Relaxed structures: I-4 Ni3P(100) on Fm-3m Au(100)

2 cells of Ni3P(100) on 9 of Au(100), with [010] along [011]; the film is strained by +1.0% and −1.4% in the plane and +0.5% along its normal. The learned potential PET-MAD placed the film on the substrate, for up to three pairs of terminations. DFT then relaxed up to 6 Å on each side of the interface, with the rest of the substrate held and the rest of the film rigid, and the same atoms of each slab alone.

The interface (54 Au, 72 Ni and 24 P atoms), relaxed in r2SCAN+rVV10:
150
Lattice="8.722 0 0 0 8.722 0 0 0 38.4" pbc="T T F"
Au 1.456 1.448 6.951
Au 4.364 1.448 6.951
Au 7.271 1.448 6.951
Au 1.456 4.355 6.951
Au 4.364 4.355 6.951
Au 7.271 4.355 6.951
Au 1.456 7.262 6.951
Au 4.364 7.262 6.951
Au 7.271 7.262 6.951
Au 0.001 2.9 8.988
Au 2.908 2.9 8.988
Au 5.816 2.9 8.988
Au 0.001 5.807 8.988
Au 2.908 5.807 8.988
Au 5.816 5.807 8.988
Au 0.001 8.715 8.988
Au 2.908 8.715 8.988
Au 5.816 8.715 8.988
Au 1.46 1.457 11.055
Au 4.368 1.457 11.055
Au 7.275 1.457 11.055
Au 1.46 4.364 11.055
Au 4.368 4.364 11.055
Au 7.275 4.364 11.055
Au 1.46 7.271 11.055
Au 4.368 7.271 11.055
Au 7.275 7.271 11.055
Au 0.026 0.009 13.101
Au 2.954 0.014 13.103
Au 5.813 0.011 13.108
Au 2.91 2.887 13.098
Au 5.772 2.904 13.129
Au 8.681 2.907 13.09
Au 2.927 5.798 13.098
Au 5.79 5.819 13.103
Au 8.712 5.817 13.101
Au 7.242 1.46 15.127
Au 1.443 4.301 15.07
Au 1.583 7.299 15.069
Au 7.253 7.287 15.108
Au 1.482 1.474 15.168
Au 4.289 4.314 15.207
Au 7.114 4.38 15.168
Au 4.386 7.255 15.234
Au 4.295 1.392 15.276
Au 0.081 5.843 16.899
Au 8.545 2.924 17.089
Au 6.008 0.02 17.168
Au 2.788 5.724 17.232
Au 0.41 8.661 17.164
Au 5.64 5.785 17.329
Au 5.425 2.835 17.352
Au 2.553 2.926 17.437
Au 3.191 8.623 17.618
Ni 7.726 1.133 18.944
P 7.111 3.309 19.126
Ni 7.643 5.49 19.054
P 7.062 7.656 19.123
Ni 3.853 1.976 19.34
Ni 3.918 6.518 19.305
Ni 5.247 4.361 19.558
Ni 0.469 7.493 19.572
Ni 0.515 3.134 19.654
Ni 5.215 8.702 19.659
Ni 2.688 4.416 19.794
Ni 2.615 0.012 20.105
P 0.716 5.323 20.311
P 0.659 0.962 20.366
Ni 6.061 2.146 20.601
Ni 6.043 6.5 20.659
P 4.08 3.202 21.055
Ni 7.542 4.277 21.148
Ni 7.507 8.664 21.107
P 4.11 7.537 21.164
Ni 2.118 2.212 21.426
Ni 2.112 6.562 21.42
Ni 4.267 0.984 21.81
Ni 4.242 5.287 21.774
Ni 8.308 6.53 21.941
Ni 8.303 2.157 21.99
Ni 1.176 4.326 22.243
Ni 1.165 8.684 22.288
P 6.445 1.171 22.595
P 6.46 5.51 22.605
Ni 5.717 3.381 22.714
Ni 5.731 7.763 22.744
Ni 3.343 3.348 23.266
Ni 3.336 7.709 23.283
P 2.664 1.175 23.398
P 2.657 5.524 23.39
Ni 7.978 4.3 23.697
Ni 7.962 8.667 23.697
Ni 0.866 2.226 23.994
Ni 0.856 6.58 23.979
Ni 4.817 0.972 24.196
Ni 4.811 5.329 24.174
Ni 6.991 2.202 24.479
Ni 6.991 6.563 24.479
P 4.973 3.18 24.885
Ni 1.67 4.339 24.941
P 4.973 7.541 24.885
Ni 1.67 8.7 24.941
P 8.489 0.996 25.533
Ni 3.085 2.171 25.477
P 8.489 5.356 25.533
Ni 3.085 6.532 25.477
Ni 6.474 0.007 25.938
Ni 6.474 4.368 25.938
Ni 8.644 3.148 26.233
Ni 8.644 7.509 26.233
Ni 3.89 0.049 26.436
Ni 3.89 4.41 26.436
Ni 5.504 2.123 26.716
Ni 5.504 6.484 26.716
P 2.09 3.354 27.025
P 2.09 7.715 27.025
Ni 1.403 1.183 27.142
Ni 1.403 5.544 27.142
Ni 7.733 1.19 27.682
Ni 7.733 5.551 27.682
P 7.016 3.345 27.831
P 7.016 7.706 27.831
Ni 3.606 2.164 28.171
Ni 3.606 6.525 28.171
Ni 5.176 4.348 28.441
Ni 5.176 8.709 28.441
Ni 0.459 3.176 28.584
Ni 0.459 7.537 28.584
Ni 2.64 0.024 28.971
Ni 2.64 4.385 28.971
P 0.615 1.03 29.271
Ni 5.982 2.12 29.287
P 0.615 5.39 29.271
Ni 5.982 6.481 29.287
Ni 7.406 4.338 29.841
Ni 7.406 8.699 29.841
P 4.028 3.176 30.138
P 4.028 7.537 30.138
Ni 2.088 2.175 30.34
Ni 2.088 6.536 30.34
Ni 4.32 0.983 30.699
Ni 4.32 5.344 30.699
Ni 8.22 2.17 30.763
Ni 8.22 6.531 30.763
Ni 0.949 4.21 30.94
Ni 0.949 8.571 30.94
P 6.398 1.138 31.428
Ni 5.781 3.324 31.389
P 6.398 5.499 31.428
Ni 5.781 7.685 31.389

The strained slab of I-4 Ni3P(100) alone (72 Ni and 24 P atoms), relaxed in r2SCAN+rVV10:
96
Lattice="8.722 0 0 0 8.722 0 0 0 25.6" pbc="T T F"
Ni 7.667 1.134 6.606
P 7.044 3.323 6.575
Ni 7.666 5.495 6.606
P 7.043 7.684 6.575
Ni 3.759 2.042 7.061
Ni 3.761 6.403 7.061
Ni 5.221 4.353 7.235
Ni 5.22 8.714 7.234
Ni 0.391 3.167 7.304
Ni 0.39 7.528 7.304
Ni 2.649 0.008 7.676
Ni 2.649 4.37 7.676
P 0.685 0.994 7.867
P 0.684 5.355 7.867
Ni 6.048 2.153 8.148
Ni 6.049 6.515 8.15
P 4.126 3.207 8.736
Ni 7.461 4.304 8.714
P 4.126 7.568 8.736
Ni 7.46 8.666 8.714
Ni 2.101 2.196 9.033
Ni 2.101 6.557 9.032
Ni 4.271 0.985 9.42
Ni 4.271 5.346 9.419
Ni 8.282 2.17 9.543
Ni 8.283 6.531 9.543
Ni 1.137 4.335 9.832
Ni 1.137 8.696 9.832
P 6.442 1.164 10.185
P 6.442 5.525 10.185
Ni 5.718 3.371 10.316
Ni 5.718 7.732 10.317
Ni 3.323 3.351 10.873
Ni 3.322 7.712 10.873
P 2.638 1.163 10.989
P 2.639 5.523 10.988
Ni 7.953 4.299 11.286
Ni 7.953 8.66 11.286
Ni 0.837 2.218 11.569
Ni 0.838 6.579 11.569
Ni 4.802 0.96 11.791
Ni 4.802 5.321 11.791
Ni 6.974 2.194 12.071
Ni 6.974 6.555 12.071
P 4.957 3.173 12.477
Ni 1.653 4.332 12.532
P 4.957 7.534 12.477
Ni 1.653 8.693 12.532
P 8.472 0.988 13.125
Ni 3.069 2.163 13.069
P 8.472 5.349 13.125
Ni 3.069 6.524 13.069
Ni 6.457 0 13.529
Ni 6.457 4.361 13.529
Ni 8.627 3.141 13.824
Ni 8.627 7.502 13.824
Ni 3.873 0.042 14.028
Ni 3.873 4.403 14.028
Ni 5.487 2.115 14.308
Ni 5.487 6.477 14.308
P 2.074 3.347 14.617
P 2.074 7.708 14.617
Ni 1.387 1.176 14.733
Ni 1.387 5.537 14.733
Ni 7.717 1.182 15.274
Ni 7.717 5.543 15.274
P 7 3.338 15.423
P 7 7.699 15.423
Ni 3.589 2.156 15.763
Ni 3.589 6.517 15.763
Ni 5.159 4.341 16.033
Ni 5.159 8.702 16.033
Ni 0.443 3.169 16.176
Ni 0.443 7.53 16.176
Ni 2.623 0.017 16.563
Ni 2.623 4.378 16.563
P 0.598 1.022 16.862
Ni 5.966 2.113 16.879
P 0.598 5.383 16.862
Ni 5.966 6.474 16.879
Ni 7.39 4.331 17.433
Ni 7.39 8.692 17.433
P 4.012 3.169 17.729
P 4.012 7.53 17.729
Ni 2.071 2.167 17.931
Ni 2.071 6.529 17.931
Ni 4.303 0.976 18.291
Ni 4.303 5.337 18.291
Ni 8.203 2.163 18.355
Ni 8.203 6.524 18.355
Ni 0.933 4.203 18.531
Ni 0.933 8.564 18.531
P 6.381 1.131 19.02
Ni 5.765 3.317 18.981
P 6.381 5.492 19.02
Ni 5.765 7.678 18.981

The interface (54 Au, 72 Ni and 24 P atoms), relaxed in r2SCAN+rVV10:
150
Lattice="8.722 0 0 0 8.722 0 0 0 38.4" pbc="T T F"
Au 1.456 1.448 7.015
Au 4.364 1.448 7.015
Au 7.271 1.448 7.015
Au 1.456 4.355 7.015
Au 4.364 4.355 7.015
Au 7.271 4.355 7.015
Au 1.456 7.262 7.015
Au 4.364 7.262 7.015
Au 7.271 7.262 7.015
Au 0.001 2.9 9.052
Au 2.908 2.9 9.052
Au 5.816 2.9 9.052
Au 0.001 5.807 9.052
Au 2.908 5.807 9.052
Au 5.816 5.807 9.052
Au 0.001 8.715 9.052
Au 2.908 8.715 9.052
Au 5.816 8.715 9.052
Au 1.46 1.457 11.12
Au 4.368 1.457 11.12
Au 7.275 1.457 11.12
Au 1.46 4.364 11.12
Au 4.368 4.364 11.12
Au 7.275 4.364 11.12
Au 1.46 7.271 11.12
Au 4.368 7.271 11.12
Au 7.275 7.271 11.12
Au 0.031 0.009 13.156
Au 2.882 0.011 13.155
Au 5.819 0.021 13.174
Au 0.041 2.936 13.155
Au 2.892 2.927 13.163
Au 5.823 2.927 13.174
Au 0.031 5.801 13.153
Au 2.876 5.819 13.176
Au 5.803 5.819 13.169
Au 7.381 1.517 15.15
Au 7.368 7.25 15.114
Au 4.288 1.5 15.176
Au 4.275 4.368 15.204
Au 7.36 4.38 15.209
Au 4.242 7.292 15.15
Au 1.445 1.464 15.273
Au 1.43 7.237 15.331
Au 1.443 4.363 15.37
Au 5.896 0.007 16.903
Au 5.784 5.892 16.969
Au 5.928 2.939 17.096
Au 2.848 0.035 17.303
Au 2.897 2.902 17.336
Au 8.684 8.662 17.372
Au 0.022 2.798 17.528
Au 8.71 5.784 17.509
Au 2.751 5.857 17.518
Ni 4.637 4.446 18.791
Ni 6.89 1.346 18.959
Ni 4.683 0.105 19.052
Ni 6.819 5.75 19.262
P 4.823 2.335 19.365
Ni 1.636 3.807 19.378
P 4.822 6.701 19.433
Ni 1.585 7.837 19.371
Ni 2.814 1.49 19.691
P 8.384 0.099 19.912
P 8.392 4.511 19.945
Ni 3.038 5.74 20.1
Ni 6.397 3.52 20.414
Ni 8.6 2.317 20.55
Ni 6.403 7.928 20.482
Ni 8.537 6.697 20.723
Ni 3.775 3.569 20.928
Ni 3.664 8.049 21.007
Ni 5.419 1.325 21.236
Ni 5.394 5.675 21.31
P 1.957 2.554 21.39
Ni 1.277 0.407 21.497
P 1.911 6.904 21.477
Ni 1.233 4.739 21.611
Ni 7.648 0.399 22.208
Ni 7.601 4.734 22.204
P 6.948 2.535 22.302
P 6.939 6.902 22.354
Ni 3.455 1.364 22.576
Ni 3.43 5.69 22.639
Ni 5.122 3.591 22.907
Ni 5.109 7.963 22.907
Ni 0.35 2.371 23.019
Ni 0.349 6.703 23.119
Ni 2.508 3.562 23.371
Ni 2.498 7.963 23.372
P 0.504 0.22 23.777
Ni 5.908 1.366 23.849
P 0.499 4.551 23.793
Ni 5.906 5.72 23.874
P 4.01 2.381 24.437
Ni 7.329 3.556 24.381
P 4.01 6.742 24.437
Ni 7.329 7.917 24.381
Ni 1.996 1.393 24.842
Ni 1.996 5.754 24.842
Ni 4.165 0.173 25.137
Ni 4.165 4.534 25.137
Ni 8.128 1.43 25.336
Ni 8.128 5.791 25.336
Ni 1.057 3.527 25.639
Ni 1.057 7.888 25.639
P 6.314 0.383 25.913
P 6.314 4.744 25.913
Ni 5.624 2.578 26.041
Ni 5.624 6.939 26.041
Ni 3.24 2.599 26.593
Ni 3.24 6.96 26.593
P 2.547 0.388 26.756
P 2.547 4.749 26.756
Ni 7.843 3.538 27.025
Ni 7.843 7.899 27.025
Ni 0.712 1.422 27.346
Ni 0.712 5.783 27.346
Ni 4.713 0.203 27.512
Ni 4.713 4.564 27.512
Ni 6.917 1.392 27.819
Ni 6.917 5.753 27.819
P 4.83 2.394 28.18
Ni 1.508 3.522 28.241
P 4.83 6.755 28.18
Ni 1.508 7.883 28.241
Ni 2.905 1.402 28.745
Ni 2.905 5.763 28.745
P 8.397 0.215 28.915
P 8.397 4.576 28.915
Ni 6.393 3.507 29.163
Ni 6.393 7.868 29.163
Ni 3.662 3.622 29.686
Ni 3.662 7.983 29.686
Ni 8.569 2.396 29.793
Ni 8.569 6.757 29.793
Ni 5.449 1.303 29.961
Ni 5.449 5.664 29.961
Ni 1.301 0.33 30.419
Ni 1.301 4.691 30.419
P 1.934 2.555 30.481
P 1.934 6.916 30.481
Ni 7.537 0.309 30.957
Ni 7.537 4.67 30.957
Ni 3.516 1.357 31.162
P 6.881 2.405 31.242
Ni 3.516 5.718 31.162
P 6.881 6.766 31.242
Ni 5.206 3.643 31.373
Ni 5.206 8.005 31.373

The strained slab of I-4 Ni3P(100) alone (72 Ni and 24 P atoms), relaxed in r2SCAN+rVV10:
96
Lattice="8.722 0 0 0 8.722 0 0 0 25.6" pbc="T T F"
Ni 4.663 0.112 6.535
Ni 4.663 4.473 6.534
Ni 6.787 1.285 6.877
P 4.767 2.341 6.878
Ni 6.787 5.646 6.877
P 4.767 6.702 6.878
Ni 1.745 3.669 7.21
Ni 1.745 8.03 7.21
P 8.455 0.105 7.486
P 8.455 4.466 7.486
Ni 2.986 1.389 7.684
Ni 2.986 5.75 7.684
Ni 6.399 3.493 7.976
Ni 6.399 7.854 7.976
Ni 8.559 2.31 8.269
Ni 8.559 6.671 8.269
Ni 3.784 3.592 8.592
Ni 3.784 7.953 8.592
Ni 5.372 1.332 8.867
Ni 5.372 5.693 8.866
P 1.934 2.569 9.121
P 1.934 6.93 9.121
Ni 1.224 0.438 9.28
Ni 1.225 4.799 9.28
Ni 7.579 0.356 9.784
Ni 7.579 4.717 9.784
P 6.92 2.525 9.903
P 6.92 6.886 9.903
Ni 3.456 1.339 10.25
Ni 3.456 5.7 10.25
Ni 5.128 3.606 10.538
Ni 5.128 7.967 10.538
Ni 0.315 2.369 10.707
Ni 0.315 6.731 10.707
Ni 2.495 3.586 11.021
Ni 2.495 7.947 11.021
P 0.471 0.219 11.418
P 0.471 4.58 11.418
Ni 5.909 1.377 11.483
Ni 5.909 5.738 11.483
Ni 7.323 3.567 12.009
Ni 7.323 7.928 12.009
P 4.004 2.392 12.065
P 4.004 6.753 12.065
Ni 1.989 1.404 12.47
Ni 1.989 5.765 12.47
Ni 4.159 0.184 12.764
Ni 4.159 4.545 12.764
Ni 8.121 1.442 12.964
Ni 8.121 5.803 12.964
Ni 1.051 3.538 13.267
Ni 1.051 7.899 13.267
P 6.308 0.394 13.541
P 6.308 4.755 13.541
Ni 5.618 2.589 13.669
Ni 5.618 6.95 13.669
Ni 3.234 2.611 14.22
Ni 3.234 6.972 14.22
P 2.54 0.399 14.384
P 2.54 4.76 14.384
Ni 7.836 3.55 14.652
Ni 7.836 7.911 14.652
Ni 0.705 1.433 14.973
Ni 0.705 5.794 14.973
Ni 4.707 0.214 15.139
Ni 4.707 4.575 15.139
Ni 6.91 1.404 15.446
Ni 6.91 5.765 15.446
P 4.824 2.405 15.808
P 4.824 6.766 15.808
Ni 1.502 3.533 15.869
Ni 1.502 7.894 15.869
Ni 2.898 1.413 16.372
Ni 2.898 5.774 16.372
P 8.391 0.227 16.543
P 8.391 4.588 16.543
Ni 6.387 3.519 16.791
Ni 6.387 7.88 16.791
Ni 3.656 3.633 17.313
Ni 3.656 7.994 17.313
Ni 8.563 2.407 17.421
Ni 8.563 6.768 17.421
Ni 5.443 1.314 17.588
Ni 5.443 5.675 17.588
Ni 1.295 0.342 18.047
Ni 1.295 4.703 18.047
P 1.928 2.566 18.108
P 1.928 6.927 18.108
Ni 7.531 0.321 18.585
Ni 7.531 4.681 18.585
Ni 3.509 1.368 18.79
Ni 3.509 5.729 18.79
P 6.874 2.416 18.869
P 6.874 6.777 18.869
Ni 5.2 3.655 19.001
Ni 5.2 8.016 19.001

The interface (54 Au, 72 Ni and 24 P atoms), relaxed in r2SCAN+rVV10:
150
Lattice="8.722 0 0 0 8.722 0 0 0 38.4" pbc="T T F"
Au 1.456 1.448 6.896
Au 4.364 1.448 6.896
Au 7.271 1.448 6.896
Au 1.456 4.355 6.896
Au 4.364 4.355 6.896
Au 7.271 4.355 6.896
Au 1.456 7.262 6.896
Au 4.364 7.262 6.896
Au 7.271 7.262 6.896
Au 0.001 2.9 8.933
Au 2.908 2.9 8.933
Au 5.816 2.9 8.933
Au 0.001 5.807 8.933
Au 2.908 5.807 8.933
Au 5.816 5.807 8.933
Au 0.001 8.715 8.933
Au 2.908 8.715 8.933
Au 5.816 8.715 8.933
Au 1.46 1.457 11.001
Au 4.368 1.457 11.001
Au 7.275 1.457 11.001
Au 1.46 4.364 11.001
Au 4.368 4.364 11.001
Au 7.275 4.364 11.001
Au 1.46 7.271 11.001
Au 4.368 7.271 11.001
Au 7.275 7.271 11.001
Au 0.007 2.904 13.031
Au 2.933 2.901 13.045
Au 5.793 2.894 13.049
Au 0.023 5.822 13.045
Au 2.941 5.815 13.042
Au 0.037 8.717 13.044
Au 2.952 0.006 13.06
Au 5.795 5.831 13.058
Au 5.814 8.721 13.055
Au 7.23 4.343 14.994
Au 7.286 1.427 15.06
Au 1.53 1.469 15.089
Au 1.528 4.335 15.06
Au 1.582 7.262 15.075
Au 7.291 7.297 15.053
Au 4.332 1.447 15.188
Au 4.309 4.367 15.178
Au 4.35 7.282 15.22
Au 0.046 5.777 16.907
Au 8.668 2.926 16.998
Au 5.925 0.022 17.121
Au 5.748 2.891 17.101
Au 5.887 5.793 17.081
Au 0.299 8.691 17.074
Au 2.811 2.969 17.388
Au 2.922 5.838 17.378
Au 3.057 0.124 17.484
Ni 7.575 4.487 18.774
Ni 0.882 1.791 19.012
Ni 0.789 6.714 19.065
Ni 7.673 8.705 19.102
P 6.024 7.408 19.27
P 6.088 3.138 19.44
Ni 5.37 1.081 19.452
Ni 5.278 5.365 19.525
P 2.24 3.262 19.877
Ni 2.982 1.038 19.997
Ni 2.845 5.408 19.966
P 2.337 7.678 20.073
Ni 7.58 6.396 20.441
Ni 7.673 2.046 20.452
Ni 0.465 4.335 20.591
Ni 4.314 3.143 20.742
Ni 4.397 7.483 20.746
Ni 0.537 8.697 20.786
Ni 6.574 4.27 21.272
Ni 6.553 8.631 21.271
P 4.559 0.98 21.549
Ni 1.328 2.152 21.624
P 4.495 5.313 21.568
Ni 1.276 6.46 21.649
P 8.152 3.15 22.244
Ni 2.642 4.291 22.168
Ni 2.715 8.639 22.2
P 8.097 7.485 22.265
Ni 6.063 2.145 22.624
Ni 6.035 6.493 22.629
Ni 8.249 0.955 22.934
Ni 8.228 5.287 22.932
Ni 3.497 2.188 23.103
Ni 3.479 6.536 23.118
Ni 5.112 4.28 23.427
Ni 5.117 8.648 23.423
P 1.683 1.131 23.693
P 1.667 5.485 23.702
Ni 0.983 3.319 23.84
Ni 0.983 7.695 23.833
Ni 7.321 3.314 24.41
Ni 7.321 7.675 24.41
P 6.639 1.123 24.545
P 6.639 5.484 24.545
Ni 3.183 4.275 24.812
Ni 3.183 8.636 24.812
Ni 4.811 2.167 25.118
Ni 4.811 6.528 25.118
Ni 0.063 0.927 25.318
Ni 0.063 5.288 25.318
Ni 2.221 2.152 25.612
Ni 2.221 6.514 25.612
P 0.204 3.131 26.017
P 0.204 7.492 26.017
Ni 5.622 4.29 26.073
Ni 5.622 8.651 26.073
Ni 7.013 2.113 26.595
Ni 7.013 6.474 26.595
P 3.747 0.952 26.657
P 3.747 5.313 26.657
Ni 1.72 4.313 27.041
Ni 1.72 8.674 27.041
Ni 3.9 3.104 27.353
Ni 3.9 7.465 27.353
Ni 7.797 4.343 27.518
Ni 7.797 8.704 27.518
Ni 0.76 2.07 27.806
Ni 0.76 6.431 27.806
P 6.011 3.267 28.179
P 6.011 7.628 28.179
Ni 5.346 1.108 28.307
Ni 5.346 5.469 28.307
Ni 2.974 1.167 28.781
Ni 2.974 5.528 28.781
P 2.289 3.302 28.937
P 2.289 7.663 28.937
Ni 7.586 2.075 29.196
Ni 7.586 6.436 29.196
Ni 0.441 4.316 29.446
Ni 0.441 8.677 29.446
Ni 4.36 3.065 29.799
Ni 4.36 7.426 29.799
Ni 6.561 4.234 30.08
Ni 6.561 8.595 30.08
Ni 1.234 2.126 30.369
Ni 1.234 6.487 30.369
P 4.482 0.84 30.573
P 4.482 5.202 30.573
Ni 2.467 0.044 30.856
Ni 2.467 4.405 30.856
Ni 6.157 2.037 31.151
P 8.177 3.088 31.194
Ni 6.157 6.398 31.151
P 8.177 7.449 31.194
Ni 8.294 0.865 31.484
Ni 8.294 5.226 31.484

The strained slab of I-4 Ni3P(100) alone (72 Ni and 24 P atoms), relaxed in r2SCAN+rVV10:
96
Lattice="8.722 0 0 0 8.722 0 0 0 25.6" pbc="T T F"
Ni 7.796 4.339 6.574
Ni 7.796 8.7 6.574
P 6.088 3.157 6.73
P 6.088 7.517 6.73
Ni 0.71 2.123 6.795
Ni 0.71 6.484 6.795
Ni 5.441 1.056 6.999
Ni 5.441 5.418 6.999
Ni 2.932 1.071 7.546
P 2.305 3.299 7.471
Ni 2.932 5.432 7.546
P 2.305 7.66 7.471
Ni 7.514 2.032 8.007
Ni 7.514 6.392 8.008
Ni 4.385 3.14 8.162
Ni 4.385 7.501 8.162
Ni 0.566 4.356 8.278
Ni 0.566 8.717 8.278
Ni 6.56 4.235 8.786
Ni 6.56 8.596 8.786
P 4.563 0.956 9.039
P 4.563 5.318 9.039
Ni 1.327 2.137 9.212
Ni 1.327 6.498 9.212
Ni 2.723 4.259 9.709
Ni 2.723 8.62 9.71
P 8.129 3.13 9.785
P 8.129 7.491 9.785
Ni 6.049 2.133 10.146
Ni 6.049 6.494 10.146
Ni 8.241 0.935 10.451
Ni 8.241 5.296 10.451
Ni 3.526 2.164 10.613
Ni 3.526 6.525 10.613
Ni 5.127 4.286 10.944
Ni 5.127 8.647 10.944
P 1.702 1.126 11.217
P 1.702 5.487 11.217
Ni 0.998 3.342 11.37
Ni 0.998 7.703 11.37
Ni 7.332 3.307 11.929
Ni 7.332 7.668 11.929
P 6.65 1.115 12.065
P 6.65 5.476 12.065
Ni 3.194 4.267 12.332
Ni 3.194 8.628 12.332
Ni 4.822 2.159 12.637
Ni 4.822 6.52 12.637
Ni 0.074 0.919 12.837
Ni 0.074 5.28 12.837
Ni 2.232 2.145 13.131
Ni 2.232 6.506 13.131
P 0.215 3.124 13.536
P 0.215 7.485 13.536
Ni 5.634 4.283 13.592
Ni 5.634 8.644 13.592
Ni 7.024 2.106 14.114
Ni 7.024 6.466 14.114
P 3.759 0.945 14.176
P 3.759 5.306 14.176
Ni 1.731 4.305 14.56
Ni 1.731 8.666 14.56
Ni 3.911 3.097 14.872
Ni 3.911 7.458 14.872
Ni 7.808 4.335 15.038
Ni 7.808 8.696 15.038
Ni 0.771 2.063 15.325
Ni 0.771 6.424 15.325
P 6.022 3.259 15.698
P 6.022 7.62 15.698
Ni 5.357 1.1 15.826
Ni 5.357 5.462 15.826
Ni 2.986 1.159 16.3
Ni 2.986 5.52 16.3
P 2.3 3.295 16.457
P 2.3 7.656 16.457
Ni 7.597 2.068 16.715
Ni 7.597 6.429 16.715
Ni 0.452 4.309 16.965
Ni 0.452 8.67 16.965
Ni 4.371 3.058 17.318
Ni 4.371 7.419 17.318
Ni 6.573 4.226 17.6
Ni 6.573 8.588 17.6
Ni 1.245 2.119 17.888
Ni 1.245 6.48 17.888
P 4.493 0.833 18.092
P 4.493 5.194 18.092
Ni 2.478 0.037 18.375
Ni 2.478 4.398 18.375
Ni 6.168 2.029 18.67
P 8.188 3.081 18.713
Ni 6.168 6.39 18.67
P 8.188 7.442 18.713
Ni 8.306 0.858 19.003
Ni 8.306 5.219 19.003
